Relaxed structures from a DFT study of Sn on In's site in InAl7N8 (Cm)

They can include metastable forms and reference structures, such as a clean host or a free molecule. Learned potentials proposed many of the starting structures, and made any amorphous part.

A periodic cell (Al28In3N32Sn, charge +1), relaxed in r2SCAN:
64
Lattice="-5.0701 6.3149 5.4776 5.0701 6.3149 -5.4776 -5.1002 6.3149 -5.4806" pbc="T T T"
Al -0.023 11.04 -8.185
N -0.73 9.482 -7.448
Al -2.618 9.476 -7.308
Al -2.521 12.628 -7.303
N -0.597 12.632 -7.296
Al -2.622 15.784 -7.31
N -3.034 6.316 -5.472
N 1.925 6.314 -5.45
Al -5.109 9.498 -5.455
N -3.167 9.472 -5.453
In -0.006 9.476 -5.487
N 2.11 9.47 -5.468
N -2.98 12.631 -5.473
Al -5.11 15.765 -5.457
N -3.167 15.786 -5.455
Sn -5.098 18.938 -5.481
Al -0.027 6.313 -5.445
Al -0.032 12.628 -5.439
N -0.673 7.778 -4.476
Al -2.543 7.912 -4.514
Al 2.513 7.896 -4.523
N -5.739 7.974 -4.491
N -5.753 10.939 -4.463
Al -2.549 11.056 -4.526
N -0.669 11.165 -4.457
Al -2.55 14.204 -4.525
N -5.753 14.324 -4.465
N -5.742 17.285 -4.49
N -3.186 4.717 -2.713
Al -0.021 4.758 -2.726
N 1.898 4.753 -2.717
Al -5.092 7.907 -2.706
N -3.185 7.913 -2.715
Al -0.019 7.87 -2.726
N 1.901 7.875 -2.719
Al -5.101 11.031 -2.722
N -3.181 11.036 -2.712
Al -0.005 11.048 -2.731
Al -5.102 14.229 -2.723
N -3.181 14.222 -2.711
N -0.72 6.314 -1.962
N -5.803 9.464 -1.971
N -0.699 12.631 -1.92
Al -2.499 3.156 -1.824
N -0.576 3.156 -1.816
Al -2.605 6.315 -1.823
Al -2.5 9.473 -1.823
N -0.578 9.471 -1.818
Al -7.582 12.631 -1.85
N -5.669 12.63 -1.811
Al -2.629 12.629 -1.827
N -3.151 6.316 0.028
In 0.008 6.316 -0.009
In -5.078 9.469 -0.01
N -2.963 9.474 0.01
Al -2.532 4.737 0.953
N -5.741 7.779 1.017
Al -2.532 7.893 0.954
Al -7.618 11.032 0.963
Al -2.559 11.047 0.957
N -5.747 11.165 1.002
Al -5.076 7.897 2.743
N -3.169 4.755 2.767
N -3.17 7.878 2.768

A periodic cell (Al28In3N32Sn, charge -1), relaxed in r2SCAN:
64
Lattice="-5.0701 6.3149 5.4776 5.0701 6.3149 -5.4776 -5.1002 6.3149 -5.4806" pbc="T T T"
Al -0.042 11.044 -8.221
N -0.731 9.472 -7.452
Al -2.618 9.456 -7.301
Al -2.507 12.63 -7.287
N -0.588 12.629 -7.285
Al -2.618 15.803 -7.3
In 0.015 9.504 -5.504
N 2.112 9.482 -5.482
In -5.09 12.629 -5.471
N -2.979 12.629 -5.459
Al -0.273 6.315 -5.431
N 1.817 6.315 -5.448
Al -5.124 9.426 -5.439
N -3.157 9.454 -5.444
Al -0.023 12.63 -5.439
Al -5.124 15.833 -5.438
N -3.158 15.806 -5.443
Al -2.454 7.891 -4.523
Al 2.454 7.87 -4.53
N -5.844 7.975 -4.464
N -5.747 10.915 -4.491
Al -2.538 11.046 -4.521
N -0.662 11.174 -4.465
Al -2.538 14.212 -4.521
N -5.747 14.344 -4.491
N -5.842 17.286 -4.465
N -0.571 7.889 -4.393
Al -5.083 11.02 -2.758
Al -5.083 14.241 -2.758
N -3.185 4.725 -2.731
Al 0.016 4.732 -2.676
N 1.915 4.752 -2.675
Al -5.113 7.9 -2.743
N -3.185 7.906 -2.731
Al 0.016 7.897 -2.677
N 1.915 7.878 -2.674
N -3.185 11.005 -2.728
Al -0.033 11.088 -2.707
N -3.184 14.254 -2.728
N -0.709 6.315 -1.952
N -5.801 9.473 -1.974
N -0.845 12.629 -1.976
N -5.585 12.63 -1.95
N -0.575 3.139 -1.795
Al -2.494 3.162 -1.831
Al -2.601 6.315 -1.839
Al -2.493 9.468 -1.831
N -0.574 9.491 -1.795
Al -7.518 12.629 -1.839
Al -2.709 12.629 -1.809
N -3.14 6.315 0.021
In -5.055 9.44 -0.026
N -2.958 9.463 -0.005
Sn -10.076 12.631 -0.044
N -7.356 12.629 -0.007
Al -2.616 11.075 0.947
Al -2.524 4.729 0.952
N -5.732 7.77 1.012
Al -2.524 7.901 0.952
Al -7.524 11.053 0.954
N -5.641 11.055 1.085
N -3.171 4.765 2.758
Al -5.103 7.856 2.77
N -3.171 7.865 2.758

A periodic cell (Al28In3N32Sn, atomic moments summing to 0.6 μB), relaxed in r2SCAN:
64
Lattice="-5.0701 6.3149 5.4776 5.0701 6.3149 -5.4776 -5.1002 6.3149 -5.4806" pbc="T T T"
Al -0.026 11.073 -8.225
N -0.735 9.502 -7.485
Al -2.622 9.476 -7.314
Al -2.514 12.634 -7.292
N -0.592 12.636 -7.273
Al -2.621 15.787 -7.292
N 1.893 6.327 -5.453
Al -5.113 9.432 -5.451
N -3.151 9.471 -5.451
In -0.014 9.475 -5.521
N 2.094 9.472 -5.468
In -5.089 12.63 -5.477
N -2.976 12.629 -5.462
Al -5.107 15.821 -5.457
N -2.908 6.279 -5.444
Al -0.057 6.311 -5.441
Al -0.028 12.628 -5.422
N -3.159 15.784 -5.441
N -0.657 7.794 -4.466
Al -2.531 7.896 -4.516
Al 2.486 7.898 -4.502
N -5.754 10.924 -4.476
Al -2.548 11.051 -4.52
N -0.667 11.148 -4.478
Al -2.539 14.203 -4.512
N -5.744 14.351 -4.485
N -5.704 17.389 -4.544
N -5.819 8.003 -4.395
N -3.188 4.721 -2.708
Al -0.009 4.755 -2.718
N 1.913 4.765 -2.719
Al -5.109 7.916 -2.684
N -3.191 7.912 -2.709
Al -0.023 7.874 -2.715
N 1.883 7.876 -2.69
Al -5.115 11.022 -2.729
N -3.211 11.018 -2.719
Al -0.024 11.039 -2.742
Al -5.105 14.241 -2.742
N -3.197 14.232 -2.711
N -0.718 6.313 -1.956
N -0.8 12.566 -2.002
N -5.804 9.478 -1.93
Al -2.507 3.161 -1.82
N -0.594 3.172 -1.817
Al -2.605 6.314 -1.821
Al -2.502 9.477 -1.826
N -0.582 9.467 -1.819
Al -7.574 12.631 -1.83
N -5.656 12.637 -1.832
Al -2.665 12.619 -1.835
Sn 0.059 0.152 -0.092
N -3.144 6.321 0.032
In -5.051 9.463 0.019
N -2.935 9.493 0.012
Al -2.522 11.087 0.942
Al -2.533 4.731 0.955
N -5.727 7.778 1.041
Al -2.521 7.905 0.952
Al -7.596 11.026 0.976
N -5.721 11.152 1.022
N -3.175 4.754 2.771
Al -5.08 7.861 2.808
N -3.153 7.875 2.756

A periodic cell (Al56In7N64Sn, charge +1), relaxed in r2SCAN:
128
Lattice="-10.1702 -6.3149 -0.003 10.1702 -6.3149 0.003 0.0301 -6.3149 10.9582" pbc="T T T"
In -5.078 -9.467 -0.002
N -2.96 -9.473 0.011
Al -0.015 -9.451 0.024
N 1.926 -9.475 0.027
N -8.133 -6.313 0.006
Al -5.093 -6.314 0.035
N -3.15 -6.314 0.028
In 0.011 -6.315 0
N 2.123 -6.314 0.009
Al 5.056 -6.314 0.038
N 7.023 -6.314 0.031
Sn 10.161 -6.318 0.01
In -5.078 -3.162 -0.002
N -2.96 -3.155 0.01
Al -0.014 -3.174 0.023
N 1.927 -3.154 0.027
Al -2.564 -11.047 0.959
N -0.643 -10.979 0.987
Al 2.549 -11.035 0.968
N -0.657 -8.013 1.017
Al -7.624 -7.908 0.965
Al -2.535 -7.892 0.959
Al 2.553 -7.889 0.96
Al 7.605 -7.896 0.962
N -5.758 -7.77 1.007
N 4.433 -7.783 1.014
N -5.756 -4.859 1.007
N 4.433 -4.845 1.015
Al -2.533 -4.735 0.959
Al 2.553 -4.74 0.96
N -0.655 -4.614 1.016
N -0.645 -1.65 0.989
N -3.172 -11.068 2.762
Al 5.073 -11.071 2.758
Al -0.003 -11.034 2.776
N 1.903 -11.032 2.763
N -8.267 -7.911 2.76
Al -5.098 -7.873 2.754
N -3.183 -7.874 2.76
Al -0.004 -7.908 2.759
N 1.91 -7.911 2.765
Al 5.077 -7.876 2.759
N 6.999 -7.875 2.765
Al 10.168 -7.909 2.779
N -3.182 -4.754 2.759
Al 5.077 -4.753 2.76
Al -0.003 -4.72 2.758
N 1.911 -4.718 2.766
N -0.711 -9.475 3.512
N -5.798 -6.314 3.521
N 4.382 -6.315 3.525
N -0.71 -3.154 3.513
Al -2.495 -12.629 3.658
N -0.572 -12.629 3.661
Al 2.489 -12.629 3.658
Al -7.574 -9.476 3.655
N -5.654 -9.471 3.662
Al -2.602 -9.467 3.653
Al 2.597 -9.467 3.658
N 4.516 -9.472 3.665
Al 7.569 -9.476 3.655
Al -2.495 -6.314 3.651
N -0.572 -6.314 3.664
Al 2.493 -6.315 3.656
In -5.063 -12.63 5.478
N -2.95 -12.629 5.485
Al -0.006 -12.629 5.522
N 1.944 -12.629 5.506
N -8.04 -9.473 5.483
Al -5.092 -9.471 5.516
N -3.138 -9.471 5.505
In 0.018 -9.469 5.477
N 2.13 -9.471 5.486
Al 5.079 -9.473 5.519
N 7.032 -9.473 5.507
In -5.065 -6.314 5.475
N -2.953 -6.314 5.482
Al -0.007 -6.315 5.514
N 1.943 -6.315 5.508
In 0.018 -3.16 5.477
Al -2.523 -14.207 6.436
Al 2.564 -14.21 6.436
Al -2.523 -11.052 6.436
Al 7.644 -11.053 6.434
Al -7.604 -11.049 6.429
Al 2.564 -11.049 6.435
Al -2.526 -7.89 6.432
Al 2.566 -7.895 6.431
N -0.644 -14.097 6.495
N -0.644 -11.161 6.495
N -5.728 -10.937 6.495
N 4.443 -10.937 6.496
N -5.727 -8.006 6.494
N 4.442 -8.006 6.498
N -0.646 -7.773 6.504
N -0.646 -4.856 6.502
Al 0.016 -17.364 8.227
N -3.163 -14.225 8.246
Al 0.013 -14.186 8.234
N 1.927 -14.192 8.245
N -8.249 -11.07 8.245
Al 0.012 -11.073 8.234
N 1.927 -11.068 8.245
Al -5.078 -11.031 8.236
N -3.163 -11.034 8.247
Al 5.094 -11.033 8.236
N 7.017 -11.036 8.249
Al -5.076 -7.911 8.233
N -3.153 -7.908 8.246
Al 0.017 -7.895 8.229
N 1.922 -7.874 8.248
Al 5.093 -7.912 8.239
N -0.689 -12.63 9.006
N -5.773 -9.471 9.004
N 4.396 -9.473 9.007
Al -2.479 -15.784 9.133
N -0.554 -15.789 9.146
Al 2.511 -15.783 9.131
Al -7.559 -12.63 9.114
Al -2.576 -12.629 9.132
Al 2.612 -12.63 9.134
N 4.536 -12.629 9.147
Al 7.564 -12.629 9.135
Al -2.479 -9.475 9.132
N -0.555 -9.47 9.145
Al 2.511 -9.476 9.13
N -0.669 -6.314 9.061
N -5.651 -12.629 9.153

A periodic cell (Al28In3N32Sn, charge +1), relaxed in HSE06:
64
Lattice="-5.0701 6.3149 5.4776 5.0701 6.3149 -5.4776 -5.1002 6.3149 -5.4806" pbc="T T T"
Al -0.025 11.039 -8.188
N -0.73 9.481 -7.446
Al -2.621 9.476 -7.308
Al -2.521 12.629 -7.304
N -0.596 12.63 -7.298
Al -2.622 15.784 -7.308
N -3.057 6.315 -5.469
Al -5.111 9.491 -5.455
N -3.167 9.471 -5.453
In -0.005 9.477 -5.488
N 2.107 9.469 -5.467
In -5.09 12.63 -5.485
N -2.984 12.63 -5.474
Al -5.111 15.77 -5.456
N -3.167 15.788 -5.453
Al -0.025 6.314 -5.443
N 1.93 6.315 -5.45
Al -0.032 12.629 -5.439
N -0.674 7.783 -4.48
Al -2.545 7.91 -4.515
Al 2.517 7.897 -4.523
N -5.731 7.954 -4.502
N -5.751 10.937 -4.466
Al -2.549 11.057 -4.525
N -0.667 11.162 -4.459
Al -2.549 14.202 -4.525
N -5.751 14.323 -4.467
N -5.733 17.305 -4.501
N -3.187 4.717 -2.715
Al -0.022 4.759 -2.729
N 1.9 4.753 -2.72
Al -5.095 7.906 -2.71
N -3.186 7.913 -2.716
Al -0.021 7.871 -2.728
N 1.901 7.876 -2.72
Al -5.102 11.032 -2.723
N -3.181 11.038 -2.711
Al -0.007 11.05 -2.73
Al -5.102 14.228 -2.723
N -3.181 14.221 -2.711
N -0.716 6.315 -1.956
N -5.801 9.463 -1.968
N -0.689 12.63 -1.898
Al -2.501 3.155 -1.824
N -0.578 3.157 -1.816
Al -2.604 6.315 -1.824
Al -2.502 9.474 -1.823
N -0.579 9.472 -1.817
Al -7.585 12.63 -1.844
N -5.672 12.63 -1.808
Al -2.626 12.63 -1.826
N -3.15 6.315 0.028
In -5.075 9.468 -0.011
N -2.964 9.475 0.01
Sn -10.168 12.627 -0.004
Al -2.532 4.736 0.953
N -5.738 7.782 1.017
Al -2.532 7.894 0.954
Al -7.618 11.035 0.963
Al -2.554 11.048 0.955
N -5.746 11.162 0.998
Al -5.078 7.894 2.746
N -3.169 4.755 2.768
N -3.17 7.875 2.769

A periodic cell (Al28In3N32Sn, net moment 1 μB), relaxed in HSE06:
64
Lattice="-5.0701 6.3149 5.4776 5.0701 6.3149 -5.4776 -5.1002 6.3149 -5.4806" pbc="T T T"
Al -0.027 11.069 -8.223
N -0.735 9.498 -7.478
Al -2.625 9.472 -7.313
Al -2.517 12.634 -7.291
N -0.595 12.634 -7.275
Al -2.623 15.788 -7.292
N 1.902 6.326 -5.452
Al -5.114 9.43 -5.452
In -0.015 9.476 -5.518
N 2.09 9.474 -5.47
In -5.09 12.63 -5.478
N -2.982 12.632 -5.462
Al -5.109 15.819 -5.459
N -2.92 6.271 -5.44
Al -0.05 6.312 -5.439
N -3.151 9.475 -5.448
Al -0.029 12.634 -5.424
N -3.162 15.783 -5.441
N -0.659 7.797 -4.472
Al -2.535 7.895 -4.519
Al 2.483 7.902 -4.501
N -5.751 10.926 -4.478
Al -2.547 11.054 -4.519
N -0.663 11.149 -4.482
Al -2.537 14.204 -4.512
N -5.741 14.347 -4.485
N -5.693 17.398 -4.549
N -5.818 7.993 -4.397
N -3.188 4.721 -2.708
Al -0.008 4.759 -2.716
N 1.918 4.761 -2.721
Al -5.112 7.917 -2.682
N -3.192 7.91 -2.712
Al -0.026 7.875 -2.718
N 1.881 7.877 -2.688
Al -5.117 11.024 -2.728
N -3.212 11.018 -2.719
Al -0.026 11.041 -2.742
Al -5.107 14.239 -2.739
N -3.197 14.233 -2.712
N -0.716 6.316 -1.951
N -0.795 12.566 -1.988
N -5.803 9.48 -1.925
Al -2.506 3.16 -1.821
N -0.593 3.174 -1.819
Al -2.604 6.314 -1.823
Al -2.504 9.475 -1.828
N -0.584 9.468 -1.82
Al -7.58 12.631 -1.827
N -5.663 12.637 -1.826
Al -2.666 12.619 -1.837
Sn 0.064 0.153 -0.093
N -3.144 6.318 0.031
In -5.05 9.464 0.018
N -2.939 9.493 0.011
Al -2.52 7.904 0.948
Al -2.517 11.085 0.94
Al -2.531 4.73 0.955
N -5.724 7.785 1.039
Al -7.59 11.02 0.978
N -5.714 11.15 1.02
N -3.175 4.755 2.771
Al -5.081 7.861 2.808
N -3.153 7.873 2.752

A periodic cell (Al28In3N32Sn, charge -1), relaxed in HSE06:
64
Lattice="-5.0701 6.3149 5.4776 5.0701 6.3149 -5.4776 -5.1002 6.3149 -5.4806" pbc="T T T"
Al -0.045 11.048 -8.228
N -0.728 9.476 -7.451
Al -2.618 9.459 -7.301
Al -2.507 12.63 -7.285
N -0.586 12.63 -7.283
Al -2.618 15.8 -7.301
In 0.015 9.507 -5.505
N 2.108 9.48 -5.483
In -5.088 12.63 -5.469
N -2.981 12.63 -5.456
Al -0.289 6.315 -5.43
N 1.817 6.315 -5.449
Al -5.124 9.418 -5.436
N -3.157 9.454 -5.445
Al -0.022 12.63 -5.434
Al -5.124 15.841 -5.436
N -3.157 15.806 -5.445
Al -2.459 7.886 -4.526
Al 2.455 7.868 -4.531
N -5.839 7.953 -4.476
N -5.744 10.914 -4.496
Al -2.538 11.046 -4.519
N -0.659 11.172 -4.463
Al -2.538 14.213 -4.519
N -5.744 14.345 -4.496
N -5.838 17.307 -4.477
N -0.572 7.896 -4.392
Al -5.116 7.897 -2.75
Al -5.084 11.017 -2.759
Al -5.084 14.243 -2.759
N -3.186 4.726 -2.731
Al 0.015 4.732 -2.675
N 1.916 4.755 -2.675
N -3.187 7.903 -2.731
Al 0.015 7.897 -2.675
N 1.915 7.875 -2.675
N -3.185 11.004 -2.727
Al -0.034 11.091 -2.702
N -3.184 14.255 -2.727
N -5.798 9.468 -1.973
N -5.585 12.63 -1.956
N -0.709 6.315 -1.946
N -0.834 12.63 -1.949
N -0.575 3.137 -1.792
Al -2.495 3.163 -1.831
Al -2.602 6.315 -1.838
Al -2.494 9.466 -1.831
N -0.575 9.493 -1.792
Al -7.52 12.63 -1.844
Al -2.706 12.63 -1.808
N -3.138 6.315 0.023
In -5.055 9.438 -0.028
N -2.961 9.465 -0.006
Sn -10.074 12.63 -0.041
N -7.353 12.629 -0.014
Al -2.523 4.726 0.95
Al -2.523 7.904 0.95
Al -2.614 11.077 0.947
N -5.729 7.773 1.015
Al -7.529 11.058 0.952
N -5.642 11.049 1.086
N -3.172 4.761 2.756
Al -5.104 7.853 2.776
N -3.171 7.869 2.756

A periodic cell (Al28In3N32Sn, net moment 1 μB), relaxed in HSE06:
64
Lattice="-5.0701 6.3149 5.4776 5.0701 6.3149 -5.4776 -5.1002 6.3149 -5.4806" pbc="T T T"
Al -0.041 11.033 -8.162
N -0.732 9.471 -7.404
Al -2.622 9.477 -7.294
Al -2.517 12.63 -7.293
N -0.594 12.629 -7.275
Al -2.624 15.789 -7.316
N 1.895 6.308 -5.454
Al -5.108 9.443 -5.46
In 0.019 9.485 -5.46
N 2.129 9.456 -5.468
In -5.09 12.634 -5.479
N -2.983 12.634 -5.464
Al -5.113 15.834 -5.456
N -3.15 15.79 -5.452
Al -0.055 6.322 -5.442
N -2.924 6.358 -5.442
N -3.161 9.481 -5.443
Al -0.029 12.633 -5.424
N -5.697 7.867 -4.551
N -0.649 7.799 -4.461
Al -2.526 7.925 -4.503
Al 2.55 7.863 -4.54
N -5.741 10.917 -4.489
Al -2.539 11.062 -4.514
Al -2.547 14.211 -4.522
N -5.752 14.338 -4.481
N -0.654 11.166 -4.44
N -5.816 17.272 -4.4
N -3.191 4.722 -2.712
Al -0.025 4.761 -2.719
N 1.882 4.757 -2.692
Al -5.097 7.878 -2.749
N -3.189 7.914 -2.709
Al -0.01 7.876 -2.72
N 1.915 7.87 -2.723
Al -5.108 11.022 -2.743
N -3.197 11.032 -2.714
Al -0.01 11.087 -2.67
Al -5.118 14.242 -2.731
N -3.213 14.246 -2.722
N -0.716 6.32 -1.952
N -5.804 9.448 -2.002
N -0.797 12.699 -1.992
Al -2.504 3.157 -1.829
N -0.583 3.167 -1.822
Al -2.605 6.32 -1.824
Al -2.508 9.474 -1.821
N -0.595 9.46 -1.821
Al -7.58 12.633 -1.83
N -5.662 12.626 -1.831
Al -2.666 12.646 -1.837
Sn 0.06 12.482 -0.096
N -3.144 6.314 0.029
In -5.086 9.473 -0.043
N -2.982 9.477 0.008
Al -2.521 4.729 0.948
N -5.734 7.802 0.996
Al -2.532 7.903 0.952
Al -7.604 11.053 0.958
Al -2.584 11.05 0.974
N -5.728 11.152 1.005
Al -5.096 7.909 2.735
N -3.152 4.759 2.751
N -3.175 7.881 2.768

A periodic cell (Al28In3N32Sn, charge +1), relaxed in DD-RSH-CAM:
64
Lattice="-5.0701 6.3149 5.4776 5.0701 6.3149 -5.4776 -5.1002 6.3149 -5.4806" pbc="T T T"
Al -0.026 11.039 -8.189
N -0.729 9.482 -7.448
Al -2.619 9.476 -7.309
Al -2.522 12.629 -7.303
N -0.597 12.63 -7.298
Al -2.621 15.783 -7.31
N -3.059 6.315 -5.469
Al -5.111 9.492 -5.454
N -3.165 9.471 -5.453
In -0.008 9.477 -5.487
N 2.107 9.469 -5.467
In -5.093 12.63 -5.484
N -2.983 12.63 -5.474
Al -5.111 15.77 -5.455
N -3.165 15.788 -5.453
Sn -5.099 18.941 -5.481
Al -0.027 6.314 -5.441
N 1.931 6.315 -5.45
Al -0.032 12.629 -5.436
N -0.675 7.78 -4.479
Al -2.545 7.908 -4.515
Al 2.519 7.898 -4.523
N -5.73 7.955 -4.502
N -5.751 10.935 -4.465
Al -2.548 11.059 -4.525
N -0.668 11.164 -4.457
Al -2.548 14.2 -4.524
N -5.751 14.326 -4.466
N -5.732 17.304 -4.501
N -3.187 4.718 -2.715
Al -0.023 4.76 -2.73
N 1.9 4.753 -2.721
Al -5.095 7.906 -2.711
N -3.187 7.912 -2.716
Al -0.021 7.869 -2.729
N 1.901 7.876 -2.721
Al -5.103 11.03 -2.724
N -3.181 11.039 -2.711
Al -0.008 11.051 -2.73
Al -5.103 14.229 -2.724
N -3.181 14.22 -2.711
N -0.716 6.315 -1.958
N -5.8 9.463 -1.971
N -0.688 12.63 -1.897
Al -2.501 3.155 -1.823
N -0.579 3.157 -1.817
Al -2.603 6.315 -1.825
Al -2.502 9.475 -1.822
N -0.579 9.472 -1.818
Al -7.586 12.63 -1.844
N -5.674 12.63 -1.809
Al -2.625 12.63 -1.826
N -3.148 6.315 0.028
In -5.078 9.468 -0.01
N -2.964 9.476 0.011
Al -2.53 4.734 0.953
N -5.738 7.78 1.018
Al -2.53 7.896 0.954
Al -7.617 11.036 0.963
Al -2.552 11.047 0.955
N -5.747 11.164 0.999
Al -5.078 7.894 2.746
N -3.17 4.755 2.768
N -3.17 7.876 2.769

A periodic cell (Al28In3N32Sn, charge -1), relaxed in DD-RSH-CAM:
64
Lattice="-5.0701 6.3149 5.4776 5.0701 6.3149 -5.4776 -5.1002 6.3149 -5.4806" pbc="T T T"
Al -0.046 11.047 -8.228
N -0.727 9.476 -7.453
Al -2.616 9.459 -7.302
Al -2.509 12.63 -7.284
N -0.589 12.63 -7.283
Al -2.615 15.8 -7.302
In 0.012 9.506 -5.503
N 2.107 9.48 -5.484
In -5.09 12.63 -5.469
N -2.981 12.63 -5.456
Al -0.295 6.315 -5.427
N 1.825 6.315 -5.449
Al -5.125 9.419 -5.436
N -3.154 9.454 -5.445
Al -0.024 12.63 -5.433
Al -5.125 15.84 -5.436
N -3.154 15.805 -5.445
Al -2.457 7.883 -4.527
Al 2.456 7.872 -4.53
N -5.84 7.954 -4.476
N -5.743 10.911 -4.495
Al -2.536 11.048 -4.519
N -0.659 11.174 -4.461
Al -2.536 14.211 -4.519
N -5.743 14.348 -4.495
N -5.839 17.306 -4.477
N -0.574 7.893 -4.39
Al -5.116 7.897 -2.751
Al -5.085 11.017 -2.76
Al -5.085 14.243 -2.76
N -3.186 4.727 -2.731
Al 0.014 4.733 -2.677
N 1.914 4.754 -2.675
N -3.186 7.903 -2.731
Al 0.014 7.897 -2.677
N 1.914 7.876 -2.674
N -3.185 11.005 -2.727
Al -0.033 11.092 -2.702
N -3.185 14.254 -2.727
N -5.797 9.468 -1.975
N -5.586 12.63 -1.958
N -0.708 6.315 -1.948
N -0.833 12.63 -1.946
N -0.577 3.137 -1.793
Al -2.496 3.163 -1.83
Al -2.601 6.315 -1.84
Al -2.496 9.467 -1.83
N -0.576 9.493 -1.792
Al -7.518 12.629 -1.843
Al -2.704 12.63 -1.81
N -3.137 6.315 0.022
In -5.058 9.438 -0.025
N -2.962 9.464 -0.006
Sn -10.085 12.63 -0.038
N -7.348 12.629 -0.016
Al -2.521 4.724 0.949
Al -2.521 7.905 0.949
Al -2.614 11.073 0.948
N -5.729 7.77 1.017
Al -7.527 11.061 0.951
N -5.644 11.051 1.088
N -3.17 4.76 2.755
Al -5.103 7.853 2.775
N -3.17 7.87 2.755

A periodic cell (Al28In3N32Sn, net moment 1 μB), relaxed in DD-RSH-CAM:
64
Lattice="-5.0701 6.3149 5.4776 5.0701 6.3149 -5.4776 -5.1002 6.3149 -5.4806" pbc="T T T"
Al -0.042 11.033 -8.163
N -0.732 9.472 -7.407
Al -2.621 9.477 -7.295
Al -2.518 12.63 -7.293
N -0.595 12.629 -7.275
Al -2.621 15.788 -7.318
N 1.897 6.308 -5.454
Al -5.108 9.445 -5.46
In 0.015 9.485 -5.458
N 2.128 9.456 -5.469
In -5.093 12.636 -5.479
N -2.983 12.634 -5.464
Al -5.113 15.836 -5.457
N -3.147 15.788 -5.452
Al -0.054 6.322 -5.441
N -2.933 6.358 -5.443
N -3.159 9.481 -5.443
Al -0.029 12.632 -5.422
N -0.651 7.795 -4.461
N -5.698 7.87 -4.55
Al -2.525 7.922 -4.503
Al 2.551 7.866 -4.54
N -5.741 10.916 -4.488
Al -2.537 11.064 -4.514
Al -2.546 14.209 -4.522
N -5.751 14.342 -4.48
N -0.654 11.168 -4.437
N -5.814 17.275 -4.401
N -3.191 4.723 -2.713
Al -0.026 4.762 -2.72
N 1.881 4.757 -2.694
Al -5.097 7.879 -2.749
N -3.189 7.913 -2.71
Al -0.012 7.874 -2.722
N 1.914 7.871 -2.724
Al -5.108 11.021 -2.743
N -3.197 11.033 -2.714
Al -0.009 11.086 -2.669
Al -5.118 14.243 -2.732
N -3.212 14.244 -2.722
N -0.716 6.319 -1.954
N -5.802 9.448 -2.003
N -0.792 12.7 -1.986
Al -2.504 3.157 -1.828
N -0.584 3.168 -1.823
Al -2.604 6.32 -1.826
Al -2.509 9.474 -1.821
N -0.598 9.457 -1.823
Al -7.581 12.632 -1.831
N -5.665 12.627 -1.83
Al -2.663 12.646 -1.837
Sn 0.057 12.485 -0.092
N -3.141 6.314 0.029
In -5.089 9.472 -0.04
N -2.981 9.478 0.009
Al -2.518 4.726 0.948
N -5.734 7.799 0.998
Al -2.53 7.906 0.952
Al -2.582 11.049 0.974
Al -7.604 11.054 0.958
N -5.731 11.155 1.005
N -3.151 4.758 2.75
Al -5.096 7.908 2.735
N -3.175 7.881 2.768

A periodic cell (Al28In3N32Sn, net moment 1 μB), relaxed in DD-RSH-CAM:
64
Lattice="-5.0701 6.3149 5.4776 5.0701 6.3149 -5.4776 -5.1002 6.3149 -5.4806" pbc="T T T"
Al -0.027 11.066 -8.226
N -0.732 9.496 -7.481
Al -2.621 9.472 -7.318
Al -2.518 12.63 -7.293
N -0.595 12.63 -7.275
Al -2.621 15.783 -7.295
N 1.897 6.321 -5.454
Al -5.113 9.423 -5.457
N -3.147 9.471 -5.452
In -0.018 9.472 -5.518
N 2.089 9.467 -5.469
In -5.093 12.624 -5.479
N -2.983 12.626 -5.464
Al -5.108 15.815 -5.46
N -2.933 6.272 -5.443
Al -0.054 6.308 -5.441
Al -0.029 12.627 -5.422
N -3.159 15.779 -5.443
N -5.698 17.39 -4.55
N -0.66 7.79 -4.473
Al -2.534 7.89 -4.52
Al 2.488 7.896 -4.504
N -5.751 10.918 -4.48
Al -2.546 11.051 -4.522
N -0.663 11.146 -4.479
Al -2.537 14.196 -4.514
N -5.741 14.344 -4.488
N -5.814 7.985 -4.4
N -3.189 4.716 -2.71
Al -0.012 4.756 -2.722
N 1.914 4.759 -2.723
Al -5.112 7.911 -2.686
N -3.191 7.907 -2.713
Al -0.026 7.868 -2.72
N 1.881 7.873 -2.694
Al -5.118 11.016 -2.732
N -3.212 11.016 -2.722
Al -0.026 11.037 -2.743
Al -5.108 14.238 -2.743
N -3.197 14.226 -2.713
N -0.716 6.311 -1.954
N -0.792 12.56 -1.986
N -5.802 9.472 -1.929
Al -2.509 3.156 -1.821
N -0.598 3.173 -1.823
Al -2.604 6.31 -1.826
Al -2.504 9.473 -1.828
N -0.584 9.463 -1.823
Al -7.581 12.627 -1.831
N -5.665 12.633 -1.83
Al -2.663 12.613 -1.837
Sn 0.057 0.145 -0.092
N -3.141 6.316 0.029
In -5.055 9.46 0.019
N -2.942 9.489 0.008
Al -2.518 7.903 0.948
Al -2.519 11.079 0.938
Al -2.53 4.724 0.952
N -5.724 7.777 1.041
Al -7.595 11.022 0.974
N -5.721 11.149 1.016
N -3.151 7.872 2.75
N -3.175 4.748 2.768
Al -5.079 7.859 2.809
